Relaxed structures from a DFT study of W on Se's site beside a vacancy of Se across the layer in free-standing monolayer 2H-WSe2

They can include metastable forms and reference structures, such as a clean host or a free molecule. Learned potentials proposed many of the starting structures, and made any amorphous part.

A slab (Se70W37, charge -1, net moment 1 μB), relaxed in r2SCAN+rVV10:
107
Lattice="19.7951 0 0 -9.8975 17.143 0 0 0 19" pbc="T T F"
Se -1.623 4.875 7.736
Se -8.136 16.158 7.736
Se 11.532 4.749 7.848
Se 14.853 4.757 7.84
Se 9.87 7.603 7.838
Se 13.188 7.617 7.821
Se -3.297 7.657 7.822
Se -4.934 10.484 7.82
Se -1.627 10.498 7.841
Se 8.229 10.47 7.848
Se 11.541 10.469 7.821
Se -6.564 13.316 7.822
Se -3.269 13.341 7.841
Se 9.897 13.342 7.839
Se 3.123 1.861 7.936
Se 6.541 1.896 7.876
Se 9.891 1.906 7.87
Se 13.24 1.913 7.877
Se 16.627 1.92 7.921
Se 1.523 4.63 7.937
Se 4.866 4.714 7.892
Se 8.204 4.742 7.862
Se 0.011 7.641 7.86
Se 3.263 7.572 7.876
Se 6.559 7.59 7.862
Se 1.665 10.485 7.866
Se 4.947 10.47 7.87
Se 3.329 13.348 7.882
Se 0.029 13.35 7.863
Se 6.627 13.367 7.877
Se -4.923 16.189 7.86
Se -1.634 16.2 7.866
Se 1.678 16.209 7.883
Se 4.963 16.199 7.86
Se 8.326 16.298 7.921
W 9.907 0.005 9.535
W 4.871 2.809 9.55
W 8.218 2.845 9.53
W 11.558 2.856 9.525
W 14.894 2.882 9.526
W -1.574 3.096 9.526
W 3.218 5.67 9.55
W 6.551 5.687 9.529
W 9.874 5.704 9.509
W 13.191 5.722 9.494
W -3.294 5.758 9.48
W -0.076 5.753 9.539
W -4.956 8.586 9.484
W -1.651 8.601 9.506
W 1.647 8.582 9.534
W 4.923 8.551 9.53
W 8.227 8.557 9.509
W 11.535 8.565 9.487
W -6.589 11.415 9.484
W -3.288 11.435 9.499
W 0.013 11.443 9.523
W 3.309 11.434 9.534
W 6.603 11.438 9.525
W 9.901 11.42 9.494
W -8.207 14.268 9.48
W -4.924 14.27 9.506
W -1.631 14.29 9.523
W 1.67 14.298 9.539
W 4.974 14.315 9.55
W 8.294 14.316 9.526
W -9.653 17.089 9.526
W -6.602 17.057 9.539
W -3.291 17.134 9.534
W 13.235 0.007 9.55
W 6.547 17.114 9.574
W 1.433 2.73 9.68
W -0.403 1.671 11.095
Se 3.195 1.841 11.239
Se 6.562 1.893 11.2
Se 9.895 1.915 11.189
Se 13.235 1.935 11.194
Se 16.614 1.952 11.208
Se 1.542 4.702 11.239
Se 4.887 4.726 11.195
Se 8.222 4.754 11.183
Se 11.543 4.772 11.168
Se 14.85 4.798 11.157
Se -1.691 4.866 11.236
Se 3.271 7.593 11.2
Se 6.579 7.6 11.182
Se 9.888 7.614 11.162
Se 13.189 7.628 11.151
Se -3.317 7.653 11.156
Se -0.017 7.663 11.196
Se -4.947 10.477 11.155
Se -1.65 10.494 11.176
Se 1.655 10.489 11.196
Se 4.956 10.469 11.189
Se 8.255 10.468 11.168
Se 11.551 10.466 11.15
Se -6.577 13.301 11.156
Se -3.284 13.324 11.176
Se 0.014 13.341 11.193
Se 3.32 13.337 11.201
Se 9.931 13.319 11.157
Se 6.644 13.352 11.193
Se -8.178 16.102 11.235
Se -4.919 16.153 11.196
Se -1.636 16.188 11.196
Se 1.664 16.206 11.201
Se 8.347 16.27 11.208
Se 4.939 16.185 11.264

A slab (Se70W37, charge -2), relaxed in r2SCAN+rVV10:
107
Lattice="19.7951 0 0 -9.8975 17.143 0 0 0 19" pbc="T T F"
Se -8.089 15.949 7.515
Se 3.126 1.941 7.672
Se -4.906 16.152 7.722
Se 6.552 1.914 7.793
Se -1.601 4.765 7.802
Se 1.608 4.837 7.772
Se 4.908 4.782 7.807
Se 8.248 4.755 7.836
Se 3.288 7.647 7.831
Se 6.592 7.616 7.838
Se -0.007 7.667 7.841
Se 1.651 10.508 7.846
Se 4.949 10.494 7.845
Se -6.599 13.262 7.83
Se -3.295 13.322 7.83
Se 0.012 13.353 7.847
Se -1.638 16.198 7.825
Se 9.923 1.909 7.854
Se 13.289 1.907 7.919
Se 11.582 4.739 7.882
Se 14.898 4.719 7.908
Se -3.288 7.61 7.867
Se 9.909 7.595 7.86
Se 13.219 7.587 7.88
Se 11.554 10.441 7.866
Se -4.941 10.452 7.861
Se -1.65 10.495 7.851
Se 8.244 10.457 7.855
Se 9.862 13.293 7.851
Se 3.322 13.362 7.877
Se 6.624 13.377 7.897
Se 1.684 16.211 7.878
Se 5.007 16.209 7.907
Se 16.678 1.885 8.008
W 0.684 0.962 8.135
Se 8.479 16.381 8.178
W -6.634 17.075 9.28
W 4.843 2.853 9.422
W 1.429 3 9.405
W -3.343 17.141 9.445
W 9.889 0.007 9.51
W 8.216 2.844 9.481
W 11.574 2.84 9.544
W -3.248 5.714 9.536
W 3.266 5.734 9.487
W 6.572 5.699 9.485
W 9.898 5.691 9.519
W 0.003 5.758 9.5
W 8.244 8.547 9.513
W 11.556 8.541 9.531
W -4.931 8.563 9.537
W -1.647 8.598 9.519
W 1.65 8.602 9.506
W 4.94 8.576 9.499
W -6.585 11.404 9.524
W -3.302 11.435 9.515
W 3.301 11.439 9.518
W 6.595 11.421 9.517
W 9.897 11.396 9.522
W -0.001 11.453 9.514
W 11.512 14.23 9.466
W -4.965 14.298 9.458
W -1.657 14.297 9.495
W 1.649 14.297 9.529
W 14.945 2.847 9.597
W -1.373 2.957 9.559
W 13.23 5.692 9.551
W 8.294 14.244 9.588
W 4.954 14.304 9.569
W 3.33 17.137 9.568
W 6.579 17.067 9.681
W 19.309 0.582 10.125
Se 3.094 1.872 10.982
Se -8.358 16.289 11.032
Se 6.49 1.909 11.096
Se 4.896 4.717 11.119
Se -6.61 13.357 11.146
Se -5.049 16.234 11.078
Se -1.704 16.214 11.142
Se 9.865 1.906 11.17
Se 13.243 1.908 11.227
Se 8.214 4.735 11.153
Se 11.552 4.746 11.196
Se -1.573 4.786 11.226
Se 1.603 4.795 11.21
Se 14.903 4.763 11.222
Se -3.272 7.624 11.197
Se 3.291 7.623 11.163
Se 6.578 7.592 11.16
Se 9.89 7.591 11.183
Se 13.213 7.604 11.202
Se 0.008 7.656 11.174
Se 8.241 10.447 11.18
Se -4.937 10.478 11.194
Se -1.649 10.503 11.182
Se 1.647 10.495 11.178
Se 4.946 10.467 11.175
Se 11.554 10.451 11.188
Se 3.288 13.328 11.199
Se 6.603 13.288 11.211
Se 9.947 13.291 11.199
Se -3.328 13.366 11.151
Se -0.019 13.356 11.178
Se 1.626 16.201 11.193
Se 16.723 1.916 11.251
Se 4.894 16.161 11.296
Se 8.113 16.012 11.485

A slab (Se70W37, charge -2), relaxed in r2SCAN+rVV10:
107
Lattice="19.7951 0 0 -9.8975 17.143 0 0 0 19" pbc="T T F"
Se -1.622 4.875 7.69
Se -8.136 16.158 7.69
Se 4.937 16.183 7.735
Se 6.545 1.894 7.834
Se 9.895 1.901 7.829
Se 13.25 1.898 7.836
Se 8.208 4.741 7.823
Se 11.539 4.739 7.811
Se 14.857 4.741 7.798
Se 0.009 7.641 7.818
Se 3.263 7.578 7.834
Se 6.561 7.595 7.822
Se 9.871 7.604 7.799
Se 13.188 7.614 7.782
Se -3.299 7.651 7.782
Se -4.938 10.483 7.78
Se -1.632 10.495 7.8
Se 1.661 10.485 7.823
Se 4.944 10.475 7.829
Se 8.224 10.481 7.811
Se 11.538 10.472 7.781
Se -6.571 13.318 7.782
Se -3.274 13.339 7.8
Se 0.023 13.347 7.818
Se 6.619 13.383 7.835
Se 9.885 13.354 7.797
Se -4.925 16.188 7.819
Se -1.636 16.196 7.824
Se 3.129 1.863 7.895
Se 16.649 1.889 7.903
Se 1.528 4.634 7.896
Se 4.871 4.717 7.851
Se 3.328 13.354 7.85
Se 1.682 16.206 7.851
Se 8.309 16.332 7.902
W -3.292 5.75 9.438
W -4.957 8.584 9.444
W 11.535 8.565 9.447
W -6.591 11.416 9.444
W -8.213 14.274 9.437
W 9.899 0.002 9.494
W 4.879 2.812 9.508
W 8.22 2.842 9.489
W 11.563 2.842 9.484
W 14.91 2.866 9.482
W -1.547 3.095 9.483
W 3.225 5.676 9.508
W 6.553 5.688 9.488
W 9.879 5.703 9.468
W 13.197 5.716 9.453
W -0.077 5.754 9.497
W -1.654 8.598 9.464
W 1.644 8.584 9.492
W 4.922 8.555 9.488
W 8.229 8.561 9.468
W -3.293 11.432 9.458
W 0.008 11.442 9.481
W 3.302 11.429 9.493
W 6.593 11.45 9.484
W 9.899 11.428 9.452
W -4.928 14.268 9.464
W -1.634 14.286 9.481
W 1.656 14.289 9.498
W 8.287 14.337 9.481
W 4.961 14.374 9.51
W 6.426 17.044 9.535
W -9.641 17.113 9.482
W -6.602 17.058 9.497
W -3.291 17.132 9.492
W 3.383 17.109 9.511
W 1.437 2.733 9.641
W -0.395 1.675 11.056
Se 9.899 1.91 11.148
Se 16.631 1.92 11.144
Se 8.226 4.754 11.14
Se 11.55 4.763 11.123
Se 14.855 4.781 11.114
Se -3.318 7.646 11.113
Se 6.58 7.604 11.139
Se 9.889 7.614 11.121
Se 13.19 7.624 11.109
Se -4.95 10.476 11.113
Se -1.654 10.491 11.134
Se 4.954 10.474 11.147
Se 8.25 10.479 11.123
Se 11.547 10.469 11.109
Se -6.585 13.304 11.113
Se -3.289 13.322 11.134
Se 9.918 13.332 11.114
Se 8.327 16.3 11.142
Se 3.202 1.844 11.197
Se 6.566 1.892 11.159
Se 13.246 1.919 11.151
Se 1.548 4.707 11.196
Se 4.891 4.729 11.153
Se -1.689 4.862 11.195
Se 3.271 7.597 11.158
Se -0.019 7.662 11.153
Se 1.649 10.489 11.155
Se 0.007 13.337 11.155
Se 3.318 13.342 11.151
Se 6.635 13.368 11.151
Se -8.181 16.107 11.194
Se -4.922 16.153 11.153
Se -1.639 16.184 11.156
Se 1.667 16.203 11.151
Se 4.905 16.165 11.31

A slab (Se70W37, charge -2, net moment 2 μB), relaxed in r2SCAN+rVV10:
107
Lattice="19.7951 0 0 -9.8975 17.143 0 0 0 19" pbc="T T F"
Se -8.041 15.938 7.442
Se 3.039 1.935 7.72
Se -4.848 16.141 7.66
Se 6.545 1.914 7.78
Se 9.929 1.908 7.841
Se -1.599 4.834 7.762
Se 4.892 4.771 7.795
Se 8.244 4.75 7.819
Se 1.592 4.853 7.771
Se -3.292 7.629 7.843
Se 3.285 7.647 7.823
Se 6.586 7.61 7.821
Se 9.903 7.59 7.837
Se -0.002 7.695 7.825
Se 11.547 10.439 7.838
Se -4.94 10.452 7.826
Se -1.642 10.502 7.828
Se 1.656 10.515 7.836
Se 4.943 10.489 7.833
Se 8.235 10.453 7.844
Se -6.581 13.249 7.773
Se -3.273 13.316 7.796
Se 9.825 13.291 7.816
Se 0.025 13.356 7.831
Se -1.618 16.2 7.808
Se 13.303 1.903 7.921
Se 11.583 4.733 7.866
Se 14.898 4.711 7.892
Se 13.216 7.584 7.855
Se 3.327 13.362 7.881
Se 6.61 13.372 7.91
Se 1.695 16.21 7.873
Se 5.015 16.201 7.919
Se 16.693 1.862 8.023
Se 8.495 16.385 8.326
W 0.772 0.795 8.567
W -6.523 17.042 9.26
W 4.833 2.848 9.414
W 11.516 14.202 9.384
W -4.944 14.298 9.412
W -3.331 17.128 9.427
W 9.898 0.008 9.5
W 8.218 2.84 9.465
W 11.577 2.84 9.534
W -1.385 3.076 9.531
W 1.386 3.077 9.466
W -3.258 5.738 9.514
W 3.258 5.739 9.483
W 6.565 5.693 9.467
W 9.897 5.689 9.499
W 13.23 5.692 9.531
W 0 5.806 9.498
W 8.242 8.539 9.494
W 11.553 8.539 9.504
W -4.937 8.573 9.51
W -1.649 8.613 9.5
W 1.648 8.614 9.498
W 4.937 8.573 9.488
W -6.581 11.405 9.485
W -3.301 11.434 9.484
W 3.301 11.435 9.515
W 6.581 11.405 9.514
W 9.898 11.401 9.5
W 0 11.458 9.499
W -1.648 14.296 9.474
W 1.648 14.296 9.525
W 14.962 2.848 9.584
W 8.279 14.201 9.616
W 4.944 14.298 9.588
W 3.331 17.129 9.573
W 6.523 17.043 9.739
W 19.022 0.793 10.43
Se -8.494 16.384 10.678
Se 3.102 1.863 10.975
Se 6.492 1.903 11.078
Se 4.896 4.712 11.106
Se 8.212 4.733 11.133
Se 6.579 7.584 11.144
Se -6.61 13.371 11.09
Se -3.326 13.362 11.118
Se -5.014 16.2 11.081
Se -1.694 16.21 11.126
Se 9.866 1.909 11.158
Se 13.25 1.914 11.218
Se 1.598 4.835 11.235
Se 11.551 4.751 11.179
Se 14.903 4.771 11.203
Se -1.592 4.852 11.226
Se -3.284 7.646 11.175
Se 3.291 7.629 11.155
Se 9.892 7.59 11.162
Se 13.209 7.61 11.177
Se 0.002 7.695 11.172
Se 8.248 10.439 11.161
Se -4.943 10.489 11.166
Se -1.656 10.515 11.163
Se 1.642 10.502 11.171
Se 4.939 10.452 11.173
Se 11.56 10.453 11.155
Se 6.581 13.249 11.227
Se 3.273 13.316 11.203
Se 9.971 13.29 11.183
Se -0.024 13.356 11.168
Se 1.618 16.201 11.191
Se 16.756 1.935 11.279
Se 4.848 16.142 11.339
Se 8.041 15.938 11.558

A slab (Se70W37, charge -2), relaxed in r2SCAN+rVV10:
107
Lattice="19.7951 0 0 -9.8975 17.143 0 0 0 19" pbc="T T F"
Se -8.043 15.959 7.45
Se -4.834 16.137 7.645
Se 3.078 1.94 7.734
Se 6.559 1.914 7.776
Se 9.929 1.907 7.838
Se -1.596 4.813 7.765
Se 1.595 4.843 7.77
Se 4.901 4.777 7.792
Se 8.247 4.754 7.82
Se -3.293 7.624 7.842
Se 3.286 7.642 7.826
Se 6.588 7.616 7.822
Se 9.904 7.596 7.836
Se -0.001 7.679 7.827
Se 11.547 10.448 7.839
Se -4.943 10.455 7.827
Se -1.642 10.495 7.827
Se 1.656 10.507 7.837
Se 4.943 10.49 7.833
Se 8.237 10.461 7.842
Se -6.588 13.26 7.781
Se -3.272 13.312 7.795
Se 0.025 13.349 7.829
Se 9.828 13.305 7.821
Se -1.613 16.195 7.807
Se 13.287 1.898 7.918
Se 11.581 4.736 7.865
Se 14.891 4.718 7.89
Se 13.213 7.589 7.854
Se 3.324 13.358 7.882
Se 6.61 13.383 7.907
Se 1.692 16.205 7.874
Se 5.002 16.196 7.91
Se 16.651 1.861 8.029
Se 8.487 16.431 8.306
W 0.793 0.79 8.598
W -6.49 17.03 9.259
W 4.863 2.855 9.412
W 11.514 14.222 9.396
W -4.937 14.304 9.41
W -3.328 17.122 9.423
W 9.897 0.008 9.499
W 8.225 2.84 9.465
W 11.57 2.84 9.533
W -1.436 3.05 9.547
W 1.438 3.051 9.451
W -3.259 5.732 9.513
W 3.26 5.732 9.485
W 6.57 5.699 9.467
W 9.898 5.695 9.499
W 13.226 5.698 9.531
W 0 5.787 9.499
W 8.244 8.546 9.494
W 11.551 8.546 9.505
W -4.94 8.574 9.509
W -1.649 8.606 9.499
W 1.648 8.606 9.498
W 4.94 8.574 9.489
W -6.583 11.412 9.488
W -3.3 11.431 9.483
W 3.3 11.431 9.515
W 6.582 11.412 9.51
W 9.897 11.41 9.5
W 0 11.452 9.499
W -1.646 14.29 9.472
W 1.645 14.29 9.525
W 14.933 2.855 9.586
W 8.28 14.221 9.604
W 4.936 14.304 9.589
W 3.327 17.122 9.575
W 6.489 17.029 9.74
W 19.002 0.787 10.4
Se -8.488 16.432 10.695
Se 3.145 1.862 10.97
Se 6.508 1.899 11.08
Se 4.905 4.719 11.108
Se 8.215 4.736 11.133
Se 6.583 7.589 11.145
Se -6.61 13.383 11.092
Se -3.325 13.358 11.116
Se -5.003 16.197 11.089
Se -1.692 16.205 11.124
Se 9.866 1.907 11.16
Se 13.236 1.914 11.222
Se -1.594 4.842 11.228
Se 1.597 4.815 11.233
Se 11.549 4.753 11.178
Se 14.895 4.777 11.206
Se -3.286 7.642 11.171
Se 3.292 7.625 11.156
Se 9.892 7.596 11.162
Se 13.207 7.615 11.177
Se 0.001 7.68 11.17
Se 8.248 10.448 11.16
Se -4.943 10.49 11.165
Se -1.656 10.507 11.161
Se 1.641 10.495 11.171
Se 4.942 10.455 11.171
Se 11.558 10.461 11.157
Se -0.026 13.349 11.168
Se 3.27 13.312 11.204
Se 6.586 13.259 11.218
Se 9.967 13.305 11.179
Se 1.612 16.195 11.191
Se 16.717 1.939 11.264
Se 4.832 16.136 11.353
Se 8.04 15.958 11.55

A slab (Se70W37, charge -2), relaxed in HSE06:
107
Lattice="19.7233 0 0 -9.8616 17.0809 0 0 0 19" pbc="T T F"
Se -8.058 15.885 7.519
Se 3.112 1.942 7.68
Se -4.887 16.093 7.723
Se 6.529 1.911 7.798
Se 8.219 4.741 7.841
Se -1.595 4.759 7.806
Se 1.603 4.831 7.775
Se 4.891 4.77 7.811
Se -0.007 7.649 7.844
Se 3.277 7.625 7.836
Se 6.569 7.59 7.843
Se 4.931 10.458 7.849
Se -6.577 13.215 7.834
Se -3.284 13.277 7.835
Se -1.632 16.142 7.829
Se 9.888 1.905 7.86
Se 13.244 1.904 7.927
Se 11.541 4.723 7.888
Se 14.844 4.703 7.913
Se -3.277 7.587 7.872
Se 9.874 7.568 7.865
Se 13.171 7.56 7.885
Se -4.925 10.417 7.866
Se 8.214 10.418 7.86
Se 11.513 10.402 7.872
Se -1.645 10.462 7.856
Se 1.645 10.475 7.851
Se 9.826 13.239 7.855
Se 0.012 13.309 7.852
Se 3.31 13.316 7.882
Se 6.6 13.328 7.903
Se 1.678 16.155 7.884
Se 4.987 16.151 7.912
Se 16.622 1.877 8.02
W 0.685 0.957 8.143
Se 8.452 16.324 8.186
W -6.608 17.014 9.277
W 6.529 0 9.445
W 4.826 2.849 9.422
W 1.424 3.004 9.408
W 9.853 0.01 9.512
W 8.188 2.837 9.482
W 11.533 2.832 9.546
W -3.238 5.697 9.538
W 0.004 5.75 9.5
W 3.256 5.718 9.488
W 6.549 5.68 9.486
W 9.863 5.672 9.521
W -4.915 8.535 9.539
W 4.924 8.548 9.501
W 8.214 8.516 9.515
W 11.514 8.51 9.534
W -1.64 8.572 9.52
W 1.644 8.576 9.507
W -6.563 11.364 9.526
W -3.291 11.397 9.516
W -0.001 11.416 9.515
W 3.29 11.401 9.519
W 6.572 11.379 9.519
W 9.861 11.352 9.524
W -4.948 14.249 9.458
W -1.652 14.249 9.496
W 1.643 14.248 9.53
W 11.467 14.174 9.467
W 14.893 2.842 9.6
W -1.364 2.967 9.558
W 13.183 5.673 9.553
W 8.269 14.188 9.588
W 4.935 14.253 9.57
W 3.319 17.076 9.57
W 6.554 17.001 9.683
W 19.233 0.584 10.127
Se 3.083 1.866 10.975
Se -8.33 16.234 11.025
Se 6.466 1.905 11.092
Se 4.879 4.702 11.116
Se -6.588 13.312 11.143
Se -3.318 13.322 11.148
Se -5.035 16.179 11.074
Se -1.7 16.159 11.138
Se 9.829 1.902 11.168
Se 13.197 1.904 11.225
Se 16.671 1.912 11.242
Se 8.184 4.72 11.152
Se 11.51 4.732 11.195
Se 14.85 4.749 11.221
Se -1.565 4.783 11.226
Se 1.597 4.785 11.207
Se -3.26 7.601 11.194
Se 0.009 7.637 11.173
Se 3.279 7.6 11.161
Se 6.554 7.565 11.159
Se 9.854 7.565 11.182
Se 13.165 7.579 11.201
Se -4.92 10.443 11.192
Se 4.928 10.432 11.173
Se 8.211 10.409 11.178
Se 11.513 10.413 11.187
Se -1.644 10.47 11.179
Se 1.641 10.462 11.175
Se 6.58 13.241 11.207
Se 9.912 13.238 11.198
Se -0.02 13.311 11.176
Se 3.276 13.282 11.197
Se 1.619 16.145 11.191
Se 4.875 16.101 11.295
Se 8.081 15.949 11.481

A slab (Se70W37, charge -2), relaxed in HSE06:
107
Lattice="19.7233 0 0 -9.8616 17.0809 0 0 0 19" pbc="T T F"
Se -1.61 4.858 7.693
Se -8.103 16.104 7.694
Se 4.909 16.119 7.732
Se 6.523 1.89 7.836
Se 9.861 1.895 7.828
Se 13.206 1.887 7.84
Se 4.859 4.702 7.85
Se 8.182 4.725 7.822
Se 11.5 4.72 7.811
Se 14.805 4.72 7.796
Se -3.286 7.621 7.782
Se 0.011 7.616 7.814
Se 3.255 7.551 7.835
Se 6.54 7.569 7.822
Se 9.837 7.577 7.798
Se 13.141 7.585 7.781
Se -4.921 10.444 7.778
Se 1.655 10.446 7.823
Se 4.928 10.439 7.828
Se 8.195 10.446 7.812
Se 11.495 10.435 7.781
Se -1.627 10.457 7.797
Se -6.549 13.272 7.783
Se -3.263 13.29 7.798
Se 0.02 13.296 7.816
Se 3.311 13.302 7.849
Se 6.595 13.34 7.841
Se 9.847 13.309 7.797
Se -4.904 16.129 7.816
Se -1.631 16.137 7.823
Se 1.671 16.143 7.849
Se 3.124 1.855 7.893
Se 16.598 1.877 7.912
Se 1.526 4.623 7.893
Se 8.281 16.283 7.913
W -3.282 5.726 9.433
W 13.152 5.694 9.448
W 11.495 8.534 9.442
W -4.939 8.553 9.438
W -6.568 11.374 9.439
W 9.864 11.39 9.449
W -8.187 14.223 9.435
W 9.863 0.004 9.489
W 4.864 2.806 9.505
W 8.195 2.833 9.485
W 11.521 2.831 9.481
W 14.862 2.858 9.479
W -1.516 3.081 9.48
W -0.071 5.742 9.493
W 3.219 5.655 9.505
W 6.534 5.67 9.485
W 9.846 5.683 9.464
W 4.908 8.527 9.485
W 8.201 8.532 9.464
W -1.646 8.567 9.458
W 1.638 8.552 9.488
W -3.282 11.39 9.452
W 0.006 11.4 9.476
W 3.291 11.386 9.489
W 6.569 11.408 9.482
W -4.908 14.218 9.459
W -1.63 14.232 9.476
W 1.646 14.235 9.493
W 4.932 14.316 9.508
W 8.263 14.288 9.481
W -6.568 16.995 9.494
W 3.36 17.04 9.507
W 6.383 16.972 9.534
W -9.595 17.075 9.482
W -3.279 17.069 9.488
W 1.446 2.732 9.63
W -0.374 1.683 11.07
Se 9.864 1.903 11.142
Se 13.201 1.909 11.141
Se 16.583 1.91 11.129
Se 4.879 4.714 11.147
Se 8.2 4.738 11.133
Se 11.511 4.745 11.116
Se 14.804 4.763 11.109
Se -3.305 7.617 11.102
Se -0.018 7.639 11.148
Se 3.262 7.571 11.15
Se 6.56 7.579 11.133
Se 9.856 7.588 11.113
Se 13.144 7.595 11.1
Se -4.933 10.437 11.104
Se 4.937 10.437 11.142
Se 8.221 10.443 11.117
Se 11.506 10.432 11.101
Se -1.65 10.452 11.125
Se 1.643 10.45 11.146
Se -6.561 13.257 11.103
Se -3.278 13.272 11.126
Se 0.003 13.286 11.147
Se 3.299 13.289 11.145
Se 6.61 13.324 11.142
Se 9.883 13.286 11.11
Se -4.899 16.092 11.149
Se -1.633 16.125 11.147
Se 1.654 16.14 11.145
Se 8.301 16.254 11.129
Se 3.197 1.836 11.19
Se 6.545 1.886 11.15
Se 1.545 4.697 11.189
Se -1.679 4.847 11.184
Se -8.147 16.051 11.186
Se 4.875 16.099 11.307

A slab (Se70W37, charge -2, net moment 2 μB), relaxed in HSE06:
107
Lattice="19.7233 0 0 -9.8616 17.0809 0 0 0 19" pbc="T T F"
Se -8.008 15.875 7.446
Se 3.027 1.933 7.726
Se -4.825 16.08 7.663
Se 6.522 1.91 7.786
Se 9.894 1.904 7.845
Se 8.214 4.736 7.823
Se -1.592 4.828 7.767
Se 1.586 4.849 7.774
Se 4.874 4.759 7.799
Se -3.28 7.607 7.847
Se 3.273 7.624 7.829
Se 6.562 7.584 7.826
Se 9.867 7.563 7.84
Se -0.002 7.677 7.828
Se -4.921 10.416 7.829
Se 8.204 10.413 7.848
Se 11.506 10.4 7.841
Se -1.636 10.468 7.831
Se 1.651 10.482 7.84
Se 4.925 10.453 7.838
Se -6.558 13.2 7.776
Se 9.787 13.235 7.818
Se -3.26 13.27 7.799
Se 0.025 13.311 7.835
Se -1.61 16.144 7.811
Se 13.256 1.899 7.926
Se 11.541 4.718 7.869
Se 14.844 4.697 7.895
Se 13.168 7.558 7.858
Se 3.315 13.316 7.885
Se 6.587 13.323 7.916
Se 4.995 16.142 7.924
Se 1.688 16.153 7.877
Se 16.634 1.854 8.034
Se 8.47 16.329 8.337
W 0.783 0.789 8.577
W -6.495 16.979 9.259
W 4.816 2.843 9.414
W 11.47 14.143 9.383
W -4.924 14.246 9.411
W -3.316 17.068 9.427
W 9.862 0.011 9.5
W 8.189 2.833 9.465
W 11.535 2.833 9.534
W -1.379 3.083 9.531
W 1.379 3.084 9.468
W -3.248 5.723 9.515
W 3.249 5.723 9.485
W 6.541 5.674 9.469
W 9.862 5.67 9.5
W 13.182 5.674 9.531
W 0 5.8 9.5
W -4.92 8.545 9.51
W 4.921 8.545 9.49
W 8.213 8.507 9.496
W 11.511 8.507 9.504
W -1.642 8.588 9.501
W 1.642 8.588 9.499
W -6.557 11.363 9.485
W -3.289 11.396 9.484
W 0 11.421 9.5
W 3.29 11.396 9.516
W 6.557 11.363 9.515
W 9.862 11.356 9.5
W -1.641 14.247 9.474
W 1.642 14.247 9.526
W 14.908 2.844 9.585
W 8.254 14.143 9.617
W 4.925 14.246 9.589
W 3.317 17.068 9.573
W 6.496 16.979 9.741
W 18.941 0.79 10.423
Se -8.469 16.329 10.664
Se 3.089 1.853 10.965
Se 6.467 1.899 11.074
Se 4.879 4.697 11.104
Se 8.182 4.718 11.131
Se 6.555 7.558 11.142
Se -6.587 13.323 11.084
Se -3.314 13.316 11.115
Se -4.994 16.142 11.076
Se -1.688 16.153 11.123
Se 9.83 1.904 11.155
Se 13.202 1.91 11.214
Se 11.51 4.736 11.176
Se -1.585 4.848 11.225
Se 1.592 4.828 11.233
Se 14.85 4.759 11.2
Se -3.273 7.624 11.171
Se 3.28 7.607 11.153
Se 9.856 7.563 11.16
Se 13.162 7.584 11.174
Se 0.002 7.677 11.172
Se 4.922 10.416 11.171
Se 8.218 10.4 11.159
Se 11.52 10.413 11.152
Se -4.924 10.453 11.162
Se -1.65 10.482 11.16
Se 1.636 10.469 11.169
Se 6.559 13.201 11.224
Se 9.937 13.235 11.182
Se -0.024 13.311 11.165
Se 3.261 13.27 11.201
Se 1.611 16.144 11.188
Se 16.696 1.933 11.274
Se 4.826 16.081 11.336
Se 8.008 15.876 11.554

A slab (Se70W37, charge +2), relaxed in HSE06:
107
Lattice="19.7233 0 0 -9.8616 17.0809 0 0 0 19" pbc="T T F"
Se 3.223 1.872 7.835
Se 6.554 1.895 7.826
Se 9.858 1.894 7.82
Se 13.163 1.896 7.824
Se 16.494 1.873 7.833
Se -1.596 4.704 7.834
Se 1.59 4.702 7.835
Se 4.91 4.733 7.824
Se 8.21 4.739 7.809
Se 11.506 4.739 7.808
Se 14.806 4.734 7.822
Se -3.281 7.575 7.826
Se -0.003 7.58 7.847
Se 3.275 7.574 7.826
Se 6.566 7.587 7.809
Se 9.858 7.589 7.803
Se 13.151 7.588 7.809
Se -4.932 10.437 7.82
Se -1.646 10.432 7.83
Se 1.64 10.432 7.83
Se 4.926 10.436 7.82
Se 8.214 10.441 7.808
Se 11.503 10.441 7.809
Se -6.585 13.298 7.826
Se -3.293 13.285 7.83
Se -0.003 13.283 7.832
Se 3.287 13.285 7.828
Se 6.58 13.298 7.824
Se 9.859 13.302 7.822
Se -4.942 16.134 7.847
Se -1.651 16.131 7.83
Se 1.644 16.131 7.829
Se 4.936 16.135 7.845
Se -8.23 16.193 7.834
Se 8.225 16.194 7.833
W -0.002 0.03 9.548
W 3.269 0.007 9.513
W 6.569 0.004 9.496
W 9.859 0.001 9.488
W 13.148 0.004 9.494
W 16.449 0.007 9.511
W -1.618 2.829 9.549
W 4.904 2.84 9.49
W 8.209 2.847 9.479
W 11.508 2.847 9.478
W 14.813 2.84 9.488
W -3.275 5.675 9.489
W -0.003 5.674 9.513
W 3.268 5.674 9.49
W 6.568 5.689 9.474
W 9.858 5.692 9.468
W 13.149 5.69 9.473
W -1.651 8.533 9.496
W 1.645 8.533 9.496
W 4.927 8.532 9.479
W 8.215 8.538 9.468
W 11.502 8.538 9.468
W 14.79 8.533 9.479
W -3.293 11.384 9.489
W -0.003 11.382 9.493
W 3.286 11.384 9.488
W 6.576 11.389 9.478
W 9.858 11.388 9.473
W 13.141 11.389 9.479
W -4.941 14.231 9.496
W -1.65 14.234 9.493
W 1.644 14.234 9.492
W 4.934 14.231 9.494
W -8.228 14.254 9.489
W 8.223 14.254 9.487
W 1.611 2.828 9.55
W -0.005 1.894 11.12
Se 9.859 1.904 11.143
Se 13.149 1.906 11.149
Se 4.932 4.745 11.143
Se 8.217 4.748 11.136
Se 11.5 4.748 11.136
Se 14.784 4.745 11.141
Se 6.577 7.588 11.136
Se 9.858 7.589 11.131
Se 13.14 7.588 11.136
Se -4.941 10.432 11.144
Se 4.935 10.432 11.142
Se 8.218 10.432 11.135
Se 11.498 10.432 11.136
Se 6.582 13.281 11.149
Se 9.858 13.277 11.141
Se 3.269 1.897 11.197
Se 6.568 1.906 11.151
Se 16.448 1.898 11.195
Se -1.642 4.73 11.196
Se 1.634 4.729 11.197
Se -3.298 7.582 11.151
Se -0.003 7.599 11.161
Se 3.291 7.582 11.151
Se -1.651 10.437 11.156
Se 1.645 10.437 11.156
Se -6.588 13.281 11.151
Se -3.292 13.279 11.156
Se -0.003 13.283 11.154
Se 3.286 13.28 11.154
Se -8.23 16.14 11.195
Se -4.926 16.125 11.161
Se -1.644 16.133 11.156
Se 1.639 16.134 11.155
Se 4.92 16.126 11.158
Se 8.224 16.141 11.194
